Relaxed structures: Fm-3m Al(110) on Fm-3m CeO2(110)

2 cells of Al(110) on 1 of CeO2(110), with [001] along [1-10]; the film is strained by −3.6% and −3.6% in the plane and +4.0% along its normal. The learned potential PET-MAD placed the film on the substrate, for up to three pairs of terminations. DFT then relaxed up to 6 Å on each side of the interface, with the rest of the substrate held and the rest of the film rigid, and the same atoms of each slab alone.

The interface (Al18Ce10O20), relaxed in r2SCAN+rVV10:
48
Lattice="3.8341 0 0 0 5.4222 0 0 0 44.8" pbc="T T F"
O 0 1.415 6.968
O 3.826 3.987 6.972
Ce 1.918 2.706 7.097
Ce 0.001 5.419 8.732
O 1.92 1.36 8.843
O 1.917 4.057 8.844
O 0.001 1.354 10.76
Ce 1.918 2.711 10.804
O 3.833 4.06 10.759
Ce 0 0 12.668
O 1.917 1.355 12.668
O 1.917 4.067 12.668
O 0 1.355 14.585
Ce 1.917 2.711 14.585
O 0 4.067 14.585
Ce 0 0 16.502
O 1.917 1.355 16.502
O 1.917 4.067 16.502
O 0 1.355 18.419
Ce 1.917 2.711 18.419
O 0 4.067 18.419
Ce 0 0 20.29
O 1.917 1.362 20.383
O 1.917 4.06 20.383
O 3.834 1.359 22.327
Ce 1.917 2.712 22.256
O 0 4.066 22.327
Ce 3.833 0.002 24.04
O 1.917 1.348 24.418
O 1.917 4.078 24.419
Al 1.916 1.401 26.214
Al 1.916 4.026 26.214
Al 3.833 0.002 27.547
Al 3.833 2.713 27.608
Al 1.916 1.352 29.13
Al 1.916 4.072 29.13
Al 3.833 0 30.576
Al 3.833 2.711 30.575
Al 1.916 1.354 32.047
Al 1.916 4.065 32.047
Al 3.832 2.706 33.522
Al 3.832 5.417 33.522
Al 1.918 1.346 34.968
Al 1.918 4.058 34.968
Al 0.001 2.697 36.457
Al 0.001 5.408 36.457
Al 1.919 1.339 37.882
Al 1.919 4.05 37.882

The strained slab of Fm-3m Al(110) alone (Al18), relaxed in r2SCAN+rVV10:
18
Lattice="3.8341 0 0 0 5.4222 0 0 0 25.6" pbc="T T F"
Al 1.916 1.364 7.064
Al 1.916 4.075 7.064
Al 3.833 0.008 8.434
Al 3.833 2.719 8.434
Al 1.916 1.364 9.909
Al 1.916 4.075 9.909
Al 3.833 0.01 11.343
Al 3.833 2.721 11.343
Al 1.916 1.367 12.798
Al 1.916 4.078 12.798
Al 3.832 0.008 14.273
Al 3.832 2.719 14.273
Al 1.918 1.359 15.719
Al 1.918 4.07 15.719
Al 0.002 2.71 17.207
Al 0.002 5.421 17.207
Al 1.919 1.352 18.633
Al 1.919 4.063 18.633
